Relaxed structures: P42/mnm MgF2(101) on P42/mnm MgH2(101)

1 cell of MgF2(101) on 1 of MgH2(101), with [010] along [010]; the film is strained by −2.2% and −2.6% in the plane and +2.0% along its normal. The learned potential PET-MAD placed the film on the substrate, for up to three pairs of terminations. DFT then relaxed up to 6 Å on each side of the interface, with the rest of the substrate held and the rest of the film rigid, and the same atoms of each slab alone.

The interface (32 F, 32 H and 32 Mg atoms), relaxed in r2SCAN+rVV10:
96
Lattice="4.4675 0 0 0 5.3745 0 0 0 53.76" pbc="T T F"
H 0.845 2.51 7.104
H 1.387 5.19 7.106
Mg 0.18 0.994 7.923
Mg 2.058 3.679 7.924
H 3.077 2.025 8.573
H 3.623 4.713 8.574
H 0.866 0.812 9.681
H 1.374 3.503 9.684
Mg 2.267 1.924 10.362
Mg 4.435 4.611 10.362
H 3.086 0.348 11.118
H 3.609 3.038 11.122
H 1.389 1.826 12.106
H 0.848 4.51 12.102
Mg 2.234 0.242 12.846
Mg 0 2.93 12.846
H 3.596 1.375 13.603
H 3.106 4.062 13.603
H 1.362 0.137 14.572
H 0.872 2.824 14.572
Mg 0 1.269 15.329
Mg 2.234 3.956 15.329
H 3.106 2.401 16.086
H 3.596 5.088 16.086
H 0.872 1.163 17.056
H 1.362 3.851 17.056
Mg 2.234 2.295 17.813
Mg 0 4.983 17.813
H 3.106 0.74 18.57
H 3.596 3.427 18.57
H 1.362 2.19 19.539
H 0.872 4.877 19.539
Mg 2.234 0.634 20.296
Mg 0 3.322 20.296
H 3.594 1.76 21.055
H 3.106 4.447 21.056
H 1.358 0.513 22.023
H 0.872 3.2 22.023
Mg 0.003 1.641 22.779
Mg 2.226 4.329 22.779
H 3.585 0.084 23.535
H 3.111 2.771 23.536
H 0.871 1.522 24.506
H 1.356 4.21 24.506
Mg 2.251 2.643 25.255
Mg 4.442 5.33 25.255
H 3.11 1.089 26.04
H 3.581 3.777 26.041
F 1.366 2.572 27.036
F 0.858 5.258 27.036
Mg 2.243 0.995 27.807
Mg 4.448 3.682 27.806
F 3.587 2.12 28.62
F 3.102 4.806 28.62
F 1.356 0.949 29.605
F 0.866 3.636 29.604
Mg 4.465 2.07 30.406
Mg 2.224 4.757 30.406
F 3.585 0.506 31.207
F 3.104 3.194 31.208
F 0.869 2.018 32.201
F 1.353 4.705 32.201
Mg 4.461 0.455 32.998
Mg 2.228 3.142 32.999
F 3.094 1.566 33.786
F 3.596 4.253 33.787
F 0.862 0.398 34.787
F 1.36 3.086 34.788
Mg 2.228 1.511 35.576
Mg 4.461 4.199 35.575
F 3.596 2.622 36.364
F 3.094 5.31 36.363
F 1.36 1.455 37.365
F 0.862 4.142 37.364
Mg 4.461 2.568 38.152
Mg 2.228 5.255 38.153
F 3.596 0.992 38.941
F 3.094 3.68 38.94
F 0.862 2.512 39.941
F 1.36 5.199 39.942
Mg 4.461 0.938 40.729
Mg 2.228 3.624 40.73
F 3.094 2.049 41.517
F 3.596 4.736 41.518
F 0.854 0.901 42.526
F 1.366 3.584 42.526
Mg 2.21 2.011 43.318
Mg 0.014 4.698 43.317
F 3.089 0.429 44.055
F 3.605 3.114 44.054
F 1.382 1.962 45.172
F 0.845 4.649 45.172
Mg 2.353 0.346 45.87
Mg 4.342 3.033 45.871
F 3.634 1.488 46.687
F 3.058 4.174 46.684

The strained slab of P42/mnm MgF2(101) alone (32 F and 16 Mg atoms), relaxed in r2SCAN+rVV10:
48
Lattice="4.4675 0 0 0 5.3745 0 0 0 33.6" pbc="T T F"
F 1.413 2.603 6.985
F 0.801 5.29 6.986
Mg 2.103 1.043 7.784
Mg 0.111 3.73 7.784
F 3.619 2.105 8.482
F 3.061 4.791 8.481
F 1.377 0.962 9.604
F 0.837 3.649 9.603
Mg 4.438 2.057 10.338
Mg 2.243 4.744 10.338
F 3.605 0.476 11.129
F 3.076 3.163 11.129
F 0.843 2.026 12.144
F 1.372 4.714 12.145
Mg 4.458 0.446 12.934
Mg 2.224 3.133 12.935
F 3.091 1.558 13.722
F 3.592 4.244 13.722
F 0.858 0.389 14.723
F 1.357 3.077 14.724
Mg 2.224 1.502 15.512
Mg 4.458 4.19 15.511
F 3.592 2.614 16.299
F 3.091 5.302 16.299
F 1.357 1.446 17.301
F 0.858 4.133 17.3
Mg 4.458 2.559 18.088
Mg 2.224 5.246 18.089
F 3.592 0.983 18.876
F 3.091 3.671 18.876
F 0.858 2.503 19.877
F 1.357 5.19 19.878
Mg 4.458 0.929 20.665
Mg 2.224 3.616 20.666
F 3.091 2.041 21.453
F 3.592 4.727 21.453
F 0.851 0.893 22.462
F 1.362 3.575 22.462
Mg 2.206 2.002 23.253
Mg 0.011 4.689 23.253
F 3.085 0.42 23.991
F 3.601 3.105 23.99
F 1.378 1.953 25.108
F 0.841 4.641 25.108
Mg 2.35 0.337 25.805
Mg 4.338 3.024 25.806
F 3.63 1.48 26.622
F 3.054 4.165 26.62
